Relaxed surfaces of Mn3Al9Ge (P63/mmc)

Miller indices refer to the conventional cell with roughly a = 7.5 Å, c = 7.7 Å. A slab's termination, or an adsorbate's site, needn't be the most stable one. Unless it was free, the lattice is the bulk crystal's, which may come from another functional.

A (10-10) slab with Al7Ge5Mn3 beyond the crystal's formula (Al34Ge8Mn12), relaxed in r2SCAN:
54
Lattice="7.5322 0 0 0 7.7707 0 0 0 27.3261" pbc="T T F"
Ge 0 3.917 7.07
Ge 0 7.739 7.07
Ge 3.766 1.943 7.603
Mn 1.333 1.943 7.86
Mn 6.199 1.943 7.86
Al 2.337 4.376 8.425
Al 5.195 4.376 8.425
Al 2.337 7.28 8.425
Al 5.195 7.28 8.425
Mn 0 5.828 8.59
Al 0 0.465 9.753
Al 0 3.42 9.753
Al 2.397 1.943 10.116
Al 5.136 1.943 10.116
Al 1.417 5.828 10.639
Al 6.115 5.828 10.639
Al 3.766 4.362 10.968
Al 3.766 7.294 10.968
Mn 3.766 1.943 12.168
Al 1.435 0.479 12.316
Al 6.098 0.479 12.316
Al 1.435 3.406 12.316
Al 6.098 3.406 12.316
Mn 2.428 5.828 12.882
Mn 5.104 5.828 12.882
Al 0 5.828 13.1
Ge 3.766 0 13.663
Ge 3.766 3.885 13.663
Al 0 1.943 14.226
Mn 2.428 1.943 14.445
Mn 5.104 1.943 14.445
Al 1.435 4.364 15.01
Al 6.098 4.364 15.01
Al 1.435 7.292 15.01
Al 6.098 7.292 15.01
Mn 3.766 5.828 15.159
Al 3.766 0.477 16.359
Al 3.766 3.408 16.359
Al 1.417 1.943 16.687
Al 6.115 1.943 16.687
Al 2.396 5.828 17.21
Al 5.136 5.828 17.21
Al 0 4.351 17.573
Al 0 7.306 17.573
Mn 0 1.943 18.736
Al 2.337 0.491 18.902
Al 5.195 0.491 18.902
Al 2.337 3.394 18.902
Al 5.195 3.394 18.902
Mn 1.333 5.828 19.466
Mn 6.199 5.828 19.466
Ge 3.766 5.828 19.724
Ge 0 0.032 20.257
Ge 0 3.853 20.257

A (10-10) slab with Ge8 beyond the crystal's formula (Al36Ge12Mn12), relaxed in r2SCAN:
60
Lattice="7.5322 0 0 0 7.7707 0 0 0 28.4983" pbc="T T F"
Ge 1.995 1.943 7.256
Ge 5.537 1.943 7.256
Ge 0 0.244 7.46
Ge 0 3.642 7.46
Al 1.42 5.828 8.021
Al 6.112 5.828 8.021
Al 3.766 4.47 8.295
Al 3.766 7.186 8.295
Mn 3.766 1.943 9.105
Al 1.487 0.482 9.652
Al 6.046 0.482 9.652
Al 1.487 3.404 9.652
Al 6.046 3.404 9.652
Mn 2.414 5.828 10.334
Mn 5.118 5.828 10.334
Al 0 5.828 10.45
Ge 3.766 0.021 10.957
Ge 3.766 3.864 10.957
Al 0 1.943 11.511
Mn 2.44 1.943 11.74
Mn 5.092 1.943 11.74
Al 1.452 4.357 12.338
Al 6.08 4.357 12.338
Al 1.452 7.299 12.338
Al 6.08 7.299 12.338
Mn 3.766 5.828 12.551
Al 3.766 0.49 13.667
Al 3.766 3.395 13.667
Al 1.413 1.943 13.952
Al 6.119 1.943 13.952
Al 2.353 5.828 14.544
Al 5.179 5.828 14.544
Al 0 4.376 14.83
Al 0 7.28 14.83
Mn 0 1.943 15.946
Al 2.314 0.472 16.159
Al 5.218 0.472 16.159
Al 2.314 3.414 16.159
Al 5.218 3.414 16.159
Mn 1.326 5.828 16.756
Mn 6.206 5.828 16.756
Al 3.766 5.828 16.986
Ge 0 3.907 17.539
Ge 0 7.749 17.539
Al 3.766 1.943 18.047
Mn 1.352 1.943 18.163
Mn 6.18 1.943 18.163
Al 2.28 4.367 18.844
Al 5.253 4.367 18.844
Al 2.28 7.289 18.844
Al 5.253 7.289 18.844
Mn 0 5.828 19.391
Al 0 0.585 20.202
Al 0 3.3 20.202
Al 2.346 1.943 20.476
Al 5.186 1.943 20.476
Ge 3.766 4.129 21.037
Ge 3.766 7.527 21.037
Ge 1.771 5.828 21.24
Ge 5.761 5.828 21.24

A (10-10) slab with Al7Ge7Mn3 beyond the crystal's formula (Al70Ge14Mn24), relaxed in r2SCAN:
108
Lattice="7.7707 0 0 0 15.0644 0 0 0 27.3261" pbc="T T F"
Ge 3.921 0.016 7.065
Ge 7.735 0.016 7.065
Ge 3.921 7.516 7.065
Ge 7.735 7.516 7.065
Ge 1.943 3.766 7.604
Al 1.943 11.298 7.686
Mn 1.943 1.349 7.866
Mn 1.943 6.184 7.866
Mn 1.943 8.795 7.886
Mn 1.943 13.802 7.886
Al 4.381 2.346 8.427
Al 7.275 2.346 8.427
Al 4.381 5.186 8.427
Al 7.275 5.186 8.427
Al 4.349 9.855 8.395
Al 7.307 9.855 8.395
Al 4.349 12.741 8.395
Al 7.307 12.741 8.395
Mn 5.828 0.018 8.588
Mn 5.828 7.514 8.588
Al 0.462 0.016 9.756
Al 3.423 0.016 9.756
Al 0.462 7.516 9.756
Al 3.423 7.516 9.756
Al 1.943 2.401 10.123
Al 1.943 5.131 10.123
Al 1.943 9.902 10.127
Al 1.943 12.694 10.127
Al 5.828 1.417 10.641
Al 5.828 6.115 10.641
Al 5.828 8.953 10.617
Al 5.828 13.643 10.617
Al 4.363 3.766 10.975
Al 7.293 3.766 10.975
Al 4.347 11.298 10.954
Al 7.309 11.298 10.954
Mn 1.943 3.766 12.172
Mn 1.943 11.298 12.183
Al 0.482 1.434 12.318
Al 3.404 1.434 12.318
Al 0.482 6.098 12.318
Al 3.404 6.098 12.318
Al 0.479 8.967 12.316
Al 3.406 8.967 12.316
Al 0.479 13.63 12.316
Al 3.406 13.63 12.316
Mn 5.828 2.427 12.881
Mn 5.828 5.105 12.881
Mn 5.828 9.961 12.865
Mn 5.828 12.635 12.865
Al 5.828 7.534 13.095
Al 5.828 15.062 13.095
Ge 0 3.766 13.663
Ge 3.885 3.766 13.663
Ge 0 11.298 13.663
Ge 3.885 11.298 13.663
Al 1.943 7.534 14.232
Al 1.943 15.062 14.232
Mn 1.943 2.427 14.445
Mn 1.943 5.105 14.445
Mn 1.943 9.961 14.461
Mn 1.943 12.635 14.461
Al 4.367 1.434 15.008
Al 7.289 1.434 15.008
Al 4.367 6.098 15.008
Al 7.289 6.098 15.008
Al 4.364 8.967 15.01
Al 7.292 8.967 15.01
Al 4.364 13.63 15.01
Al 7.292 13.63 15.01
Mn 5.828 11.298 15.144
Mn 5.828 3.766 15.154
Al 0.478 3.766 16.351
Al 3.408 3.766 16.351
Al 0.461 11.298 16.373
Al 3.424 11.298 16.373
Al 1.943 1.417 16.685
Al 1.943 6.115 16.685
Al 1.943 8.953 16.709
Al 1.943 13.643 16.709
Al 5.828 2.401 17.203
Al 5.828 5.131 17.203
Al 5.828 9.902 17.199
Al 5.828 12.694 17.199
Al 4.347 0.016 17.571
Al 7.309 0.016 17.571
Al 4.347 7.516 17.571
Al 7.309 7.516 17.571
Mn 1.943 0.018 18.738
Mn 1.943 7.514 18.738
Al 0.496 2.346 18.9
Al 3.39 2.346 18.9
Al 0.496 5.186 18.9
Al 3.39 5.186 18.9
Al 0.464 9.855 18.931
Al 3.421 9.855 18.931
Al 0.464 12.741 18.931
Al 3.421 12.741 18.931
Mn 5.828 8.795 19.44
Mn 5.828 13.802 19.44
Mn 5.828 1.349 19.46
Mn 5.828 6.183 19.46
Al 5.828 11.298 19.641
Ge 5.828 3.766 19.722
Ge 0.035 0.016 20.261
Ge 3.85 0.016 20.261
Ge 0.035 7.516 20.261
Ge 3.85 7.516 20.261

A (10-10) slab with Al8Ge8Mn2 beyond the crystal's formula (Al26Ge10Mn8), relaxed in r2SCAN:
44
Lattice="7.5322 0 0 0 7.7707 0 0 0 24.6507" pbc="T T F"
Mn 0 5.828 7.195
Ge 2.156 4.266 7.319
Ge 5.376 4.266 7.319
Ge 2.156 7.39 7.319
Ge 5.376 7.39 7.319
Al 0 0.471 8.593
Al 0 3.414 8.593
Al 2.318 1.943 8.65
Al 5.214 1.943 8.65
Al 1.432 5.828 9.361
Al 6.1 5.828 9.361
Al 3.766 4.336 9.553
Al 3.766 7.32 9.553
Mn 3.766 1.943 10.738
Al 1.447 0.495 10.998
Al 6.085 0.495 10.998
Al 1.447 3.39 10.998
Al 6.085 3.39 10.998
Mn 2.463 5.828 11.585
Mn 5.07 5.828 11.585
Al 0 5.828 11.734
Ge 3.766 0 12.326
Ge 3.766 3.886 12.326
Al 0 1.943 12.918
Mn 2.463 1.943 13.067
Mn 5.069 1.943 13.067
Al 1.447 4.38 13.654
Al 6.085 4.38 13.654
Al 1.447 7.276 13.654
Al 6.085 7.276 13.654
Mn 3.766 5.828 13.914
Al 3.766 0.451 15.099
Al 3.766 3.435 15.099
Al 1.432 1.943 15.291
Al 6.1 1.943 15.291
Al 2.317 5.828 16.002
Al 5.215 5.828 16.002
Al 0 4.357 16.058
Al 0 7.299 16.058
Ge 2.156 0.38 17.333
Ge 5.376 0.38 17.333
Ge 2.156 3.505 17.333
Ge 5.376 3.505 17.333
Mn 0 1.943 17.457

A (10-10) slab with Al2Ge6 beyond the crystal's formula (Al38Ge10Mn12), relaxed in r2SCAN:
60
Lattice="7.5322 0 0 0 7.7707 0 0 0 28.4983" pbc="T T F"
Ge 5.445 1.943 7.266
Ge 0.003 0.236 7.411
Al 1.932 1.943 7.384
Ge 0.003 3.65 7.411
Al 6.128 5.828 7.994
Al 1.409 5.828 8.051
Al 3.739 4.458 8.309
Al 3.739 7.198 8.309
Mn 3.748 1.943 9.144
Al 6.041 0.482 9.631
Al 6.041 3.403 9.631
Al 1.47 0.452 9.682
Al 1.47 3.433 9.682
Mn 5.125 5.828 10.302
Mn 2.408 5.828 10.36
Al -0.001 5.828 10.467
Ge 3.769 0.016 10.963
Ge 3.769 3.869 10.963
Al 7.526 1.943 11.516
Mn 2.435 1.943 11.734
Mn 5.089 1.943 11.73
Al 1.45 4.355 12.347
Al 6.074 4.359 12.334
Al 1.45 7.301 12.347
Al 6.074 7.297 12.334
Mn 3.767 5.828 12.551
Al 3.765 0.491 13.667
Al 3.765 3.395 13.667
Al 1.41 1.943 13.949
Al 6.117 1.943 13.951
Al 2.356 5.828 14.547
Al 5.181 5.828 14.545
Al 0.001 4.376 14.829
Al 0.001 7.28 14.829
Mn 7.531 1.943 15.945
Al 2.315 0.47 16.149
Al 2.315 3.415 16.149
Al 5.224 0.473 16.162
Al 5.224 3.412 16.162
Mn 1.331 5.828 16.762
Mn 6.209 5.828 16.766
Al 3.772 5.828 16.98
Ge 7.529 3.901 17.534
Ge 7.529 7.755 17.534
Al 3.766 1.943 18.029
Mn 1.357 1.943 18.137
Mn 6.172 1.943 18.194
Al 2.295 4.338 18.814
Al 2.295 7.318 18.814
Al 5.257 4.367 18.865
Al 5.257 7.289 18.865
Mn 0.018 5.828 19.351
Al 0.027 0.572 20.188
Al 0.027 3.313 20.188
Al 2.357 1.943 20.446
Al 5.17 1.943 20.502
Ge 3.762 4.121 21.085
Al 1.833 5.828 21.112
Ge 3.762 7.535 21.085
Ge 5.853 5.828 21.23

A (10-10) slab with Al11Ge5Mn beyond the crystal's formula (Al74Ge12Mn22), relaxed in r2SCAN:
108
Lattice="7.7707 0 0 0 15.0644 0 0 0 27.3261" pbc="T T F"
Ge 3.998 0.106 6.987
Ge 7.658 0.106 6.987
Ge 3.917 7.551 7.071
Ge 7.739 7.551 7.071
Al 1.943 13.796 7.519
Al 1.943 3.749 7.661
Al 1.943 11.269 7.652
Mn 1.943 1.267 7.921
Mn 1.943 6.25 7.889
Mn 1.943 8.819 7.905
Al 4.329 2.359 8.428
Al 7.327 2.359 8.428
Al 4.348 5.208 8.396
Al 7.308 5.208 8.396
Al 4.347 9.87 8.441
Al 7.309 9.87 8.441
Al 4.402 12.707 8.398
Al 7.254 12.707 8.398
Mn 5.828 7.536 8.581
Mn 5.828 15.021 8.582
Al 0.451 0.003 9.742
Al 3.434 0.003 9.742
Al 0.462 7.532 9.767
Al 3.423 7.532 9.767
Al 1.943 2.366 10.133
Al 1.943 5.155 10.131
Al 1.943 9.929 10.132
Al 1.943 12.697 10.092
Al 5.828 1.426 10.614
Al 5.828 6.109 10.617
Al 5.828 8.948 10.637
Al 5.828 13.637 10.633
Al 4.344 3.764 10.959
Al 7.312 3.764 10.959
Al 4.358 11.279 10.972
Al 7.298 11.279 10.972
Mn 1.943 3.761 12.177
Mn 1.943 11.307 12.176
Al 0.477 1.436 12.323
Al 3.409 1.436 12.323
Al 0.485 6.1 12.319
Al 3.401 6.1 12.319
Al 0.485 8.964 12.332
Al 3.4 8.964 12.332
Al 0.48 13.631 12.303
Al 3.406 13.631 12.303
Mn 5.828 2.432 12.864
Mn 5.828 5.098 12.86
Mn 5.828 9.948 12.899
Mn 5.828 12.632 12.854
Al 5.828 0.001 13.087
Al 5.828 7.525 13.1
Ge 0 3.766 13.663
Ge 3.885 3.766 13.663
Ge 0 11.298 13.663
Ge 3.885 11.298 13.663
Al 1.943 0.006 14.226
Al 1.943 7.53 14.239
Mn 1.943 12.648 14.428
Mn 1.943 2.433 14.467
Mn 1.943 5.099 14.462
Mn 1.943 9.964 14.472
Al 4.37 1.431 15.008
Al 7.286 1.431 15.008
Al 4.362 6.096 15.004
Al 7.294 6.096 15.004
Al 4.365 8.965 15.024
Al 7.291 8.965 15.024
Al 4.371 13.631 14.994
Al 7.285 13.631 14.994
Mn 5.828 3.77 15.15
Mn 5.828 11.288 15.15
Al 0.459 3.767 16.368
Al 3.426 3.767 16.368
Al 0.473 11.317 16.355
Al 3.412 11.317 16.355
Al 1.943 1.422 16.709
Al 1.943 6.105 16.713
Al 1.943 8.959 16.693
Al 1.943 13.648 16.69
Al 5.828 2.376 17.195
Al 5.828 5.165 17.193
Al 5.828 9.898 17.235
Al 5.828 12.666 17.195
Al 4.348 -0.001 17.559
Al 7.308 -0.001 17.559
Al 4.336 7.528 17.584
Al 7.32 7.528 17.584
Mn 1.943 7.575 18.745
Mn 1.943 15.059 18.746
Al 0.463 2.323 18.93
Al 3.423 2.323 18.93
Al 0.443 5.172 18.899
Al 3.442 5.172 18.899
Al 0.517 9.889 18.928
Al 3.368 9.889 18.928
Al 0.462 12.726 18.886
Al 3.423 12.726 18.886
Mn 5.828 1.282 19.437
Mn 5.828 6.265 19.406
Mn 5.828 13.777 19.422
Al 5.828 3.782 19.666
Al 5.828 11.326 19.675
Al 5.828 8.799 19.808
Ge 0.113 7.425 20.339
Ge 3.773 7.425 20.339
Ge 0.031 15.044 20.255
Ge 3.854 15.044 20.255

A (10-10) slab with Al5Ge9Mn3 beyond the crystal's formula (Al32Ge12Mn12), relaxed in r2SCAN:
56
Lattice="7.5322 0 0 0 7.7707 0 0 0 27.8648" pbc="T T F"
Ge 2.402 1.943 7.079
Ge 5.131 1.943 7.079
Ge 1.588 5.828 7.519
Ge 5.944 5.828 7.519
Al 3.766 4.285 7.976
Al 3.766 7.371 7.976
Al 1.424 0.51 9.275
Al 6.108 0.51 9.275
Mn 3.766 1.943 9.255
Al 1.424 3.375 9.275
Al 6.108 3.375 9.275
Al 0 5.828 9.903
Mn 2.444 5.828 9.912
Mn 5.088 5.828 9.912
Ge 3.766 0.003 10.692
Ge 3.766 3.883 10.692
Al 0 1.943 11.188
Mn 2.437 1.943 11.489
Mn 5.095 1.943 11.489
Al 1.434 4.372 11.979
Al 6.098 4.372 11.979
Al 1.434 7.284 11.979
Al 6.098 7.284 11.979
Mn 3.766 5.828 12.197
Al 3.766 0.47 13.367
Al 3.766 3.415 13.367
Al 1.416 1.943 13.682
Al 6.117 1.943 13.682
Al 2.351 5.828 14.181
Al 5.182 5.828 14.181
Al 0 4.355 14.497
Al 0 7.301 14.497
Mn 0 1.943 15.667
Al 2.332 0.487 15.884
Al 5.2 0.487 15.884
Al 2.332 3.399 15.884
Al 5.2 3.399 15.884
Mn 1.329 5.828 16.375
Mn 6.203 5.828 16.375
Al 3.766 5.828 16.676
Ge 0 3.888 17.172
Ge 0 7.768 17.172
Mn 1.322 1.943 17.952
Al 3.766 1.943 17.96
Mn 6.211 1.943 17.952
Al 2.342 4.396 18.588
Al 5.191 4.396 18.588
Mn 0 5.828 18.609
Al 2.342 7.26 18.588
Al 5.191 7.26 18.588
Al 0 0.4 19.887
Al 0 3.485 19.887
Ge 2.178 1.943 20.345
Ge 5.354 1.943 20.345
Ge 1.365 5.828 20.785
Ge 6.168 5.828 20.785

A (10-10) slab with Al2Ge2 beyond the crystal's formula (Al74Ge10Mn24), relaxed in r2SCAN:
108
Lattice="7.7707 0 0 0 15.0644 0 0 0 27.3261" pbc="T T F"
Ge 3.913 0 7.076
Al 7.735 0 7.05
Ge 3.924 7.532 7.067
Ge 7.735 7.532 7.069
Al 1.942 3.76 7.682
Al 1.942 11.304 7.682
Mn 1.951 1.278 7.908
Mn 1.943 6.248 7.888
Mn 1.943 8.816 7.888
Mn 1.951 13.787 7.908
Al 4.357 2.346 8.409
Al 7.301 2.338 8.389
Al 4.359 5.201 8.4
Al 7.301 5.203 8.404
Al 4.359 9.864 8.4
Al 7.301 9.861 8.404
Al 4.357 12.718 8.409
Al 7.301 12.727 8.389
Mn 5.806 0 8.58
Mn 5.831 7.532 8.588
Al 0.462 0 9.756
Al 3.415 0 9.774
Al 0.461 7.532 9.761
Al 3.429 7.532 9.758
Al 1.945 2.381 10.132
Al 1.946 5.161 10.132
Al 1.946 9.903 10.132
Al 1.945 12.684 10.132
Al 5.823 1.423 10.617
Al 5.829 6.115 10.624
Al 5.829 8.949 10.624
Al 5.823 13.642 10.617
Al 4.348 3.77 10.964
Al 7.308 3.767 10.959
Al 4.348 11.294 10.964
Al 7.308 11.297 10.959
Mn 1.943 3.768 12.185
Mn 1.943 11.297 12.185
Al 0.478 1.433 12.31
Al 3.4 1.434 12.322
Al 0.485 6.099 12.323
Al 3.404 6.099 12.32
Al 0.485 8.965 12.323
Al 3.404 8.965 12.32
Al 0.478 13.631 12.31
Al 3.4 13.63 12.322
Mn 5.826 2.429 12.86
Mn 5.831 5.104 12.868
Mn 5.831 9.961 12.868
Mn 5.826 12.635 12.86
Al 5.824 0 13.085
Al 5.836 7.532 13.087
Ge 0 3.766 13.663
Ge 3.885 3.766 13.663
Ge 0 11.298 13.663
Ge 3.885 11.298 13.663
Al 1.934 0 14.239
Al 1.946 7.532 14.241
Mn 1.939 2.429 14.458
Mn 1.944 5.103 14.466
Mn 1.944 9.961 14.466
Mn 1.939 12.636 14.458
Al 4.366 1.433 15.006
Al 7.285 1.433 15.004
Al 4.37 6.098 15.004
Al 7.292 6.099 15.016
Al 4.37 8.966 15.004
Al 7.292 8.965 15.016
Al 4.366 13.631 15.006
Al 7.285 13.632 15.004
Mn 5.827 3.764 15.141
Mn 5.827 11.3 15.141
Al 0.462 3.765 16.368
Al 3.422 3.762 16.363
Al 0.462 11.299 16.368
Al 3.422 11.302 16.363
Al 1.941 1.417 16.702
Al 1.947 6.109 16.71
Al 1.947 8.955 16.71
Al 1.941 13.647 16.702
Al 5.824 2.371 17.194
Al 5.825 5.152 17.194
Al 5.825 9.913 17.194
Al 5.824 12.693 17.194
Al 4.341 0 17.568
Al 7.308 0 17.566
Al 4.355 7.532 17.553
Al 7.308 7.532 17.57
Mn 1.939 0 18.739
Mn 1.964 7.532 18.747
Al 0.468 2.329 18.922
Al 3.41 2.332 18.927
Al 0.469 5.194 18.938
Al 3.413 5.186 18.918
Al 0.469 9.87 18.938
Al 3.413 9.878 18.918
Al 0.468 12.735 18.922
Al 3.41 12.733 18.927
Mn 5.826 1.284 19.438
Mn 5.819 6.254 19.419
Mn 5.819 8.81 19.419
Mn 5.826 13.78 19.438
Al 5.827 3.772 19.645
Al 5.827 11.293 19.645
Ge 0.035 0 20.257
Ge 3.845 0 20.259
Al 0.035 7.532 20.276
Ge 3.857 7.532 20.25

A (10-10) slab with Al24Ge6 beyond the crystal's formula (Al78Ge12Mn18), relaxed in r2SCAN:
108
Lattice="7.7707 0 0 0 15.0644 0 0 0 27.3261" pbc="T T F"
Ge 4.046 0.006 6.922
Ge 7.61 0.006 6.922
Ge 4.002 7.654 7.018
Ge 7.654 7.654 7.018
Al 1.943 6.303 7.541
Al 1.943 13.696 7.509
Al 1.943 1.3 7.555
Al 1.943 11.182 7.632
Al 1.943 3.814 7.696
Mn 1.943 8.778 7.987
Al 4.395 12.695 8.42
Al 7.261 12.695 8.42
Al 4.388 2.372 8.46
Al 7.268 2.372 8.46
Al 4.402 5.19 8.456
Al 7.254 5.19 8.456
Al 4.333 9.868 8.498
Al 7.323 9.868 8.498
Mn 5.828 7.5 8.614
Mn 5.828 15.056 8.586
Al 0.44 15.057 9.727
Al 3.445 15.057 9.727
Al 0.458 7.532 9.785
Al 3.427 7.532 9.785
Al 1.943 2.369 10.082
Al 1.943 5.144 10.108
Al 1.943 12.708 10.068
Al 1.943 9.919 10.15
Al 5.828 1.421 10.637
Al 5.828 13.636 10.622
Al 5.828 6.108 10.668
Al 5.828 8.953 10.658
Al 4.366 3.764 10.984
Al 7.29 3.764 10.984
Al 4.355 11.276 10.978
Al 7.301 11.276 10.978
Mn 1.943 3.744 12.165
Mn 1.943 11.327 12.156
Al 0.479 1.435 12.315
Al 3.406 1.435 12.315
Al 0.484 6.096 12.328
Al 3.402 6.096 12.328
Al 0.477 13.625 12.298
Al 3.409 13.625 12.298
Al 0.481 8.972 12.353
Al 3.404 8.972 12.353
Mn 5.828 12.624 12.842
Mn 5.828 2.422 12.878
Mn 5.828 5.113 12.896
Mn 5.828 9.953 12.914
Al 5.828 7.533 13.131
Al 5.828 15.058 13.087
Ge 0 3.766 13.664
Ge 3.885 3.766 13.664
Ge 0 11.298 13.664
Ge 3.885 11.298 13.664
Al 1.943 7.537 14.241
Al 1.943 15.062 14.197
Mn 1.943 2.418 14.432
Mn 1.943 5.11 14.449
Mn 1.943 12.643 14.413
Mn 1.943 9.972 14.485
Al 4.369 1.435 15
Al 7.287 1.435 15
Al 4.365 6.096 15.012
Al 7.291 6.096 15.012
Al 4.362 8.971 15.03
Al 7.294 8.971 15.03
Al 4.367 13.624 14.975
Al 7.289 13.624 14.975
Mn 5.828 3.787 15.163
Mn 5.828 11.269 15.172
Al 0.48 3.768 16.344
Al 3.405 3.768 16.344
Al 0.47 11.319 16.349
Al 3.415 11.319 16.349
Al 1.943 1.423 16.66
Al 1.943 6.11 16.691
Al 1.943 8.959 16.705
Al 1.943 13.643 16.67
Al 5.828 2.387 17.219
Al 5.828 5.162 17.246
Al 5.828 12.677 17.177
Al 5.828 9.888 17.26
Al 4.343 -0.001 17.543
Al 7.313 -0.001 17.543
Al 4.326 7.538 17.6
Al 7.33 7.538 17.6
Mn 1.943 0.031 18.714
Mn 1.943 7.539 18.742
Al 0.447 12.728 18.829
Al 3.438 12.728 18.829
Al 0.517 2.342 18.871
Al 3.369 2.342 18.871
Al 0.503 5.159 18.868
Al 3.383 5.159 18.868
Al 0.509 9.901 18.908
Al 3.376 9.901 18.908
Mn 5.828 13.818 19.341
Al 5.828 3.718 19.632
Al 5.828 11.413 19.696
Al 5.828 1.228 19.787
Al 5.828 6.232 19.773
Al 5.828 8.899 19.818
Ge 0.117 14.942 20.31
Ge 3.768 14.942 20.31
Ge 0.16 7.525 20.406
Ge 3.725 7.525 20.406
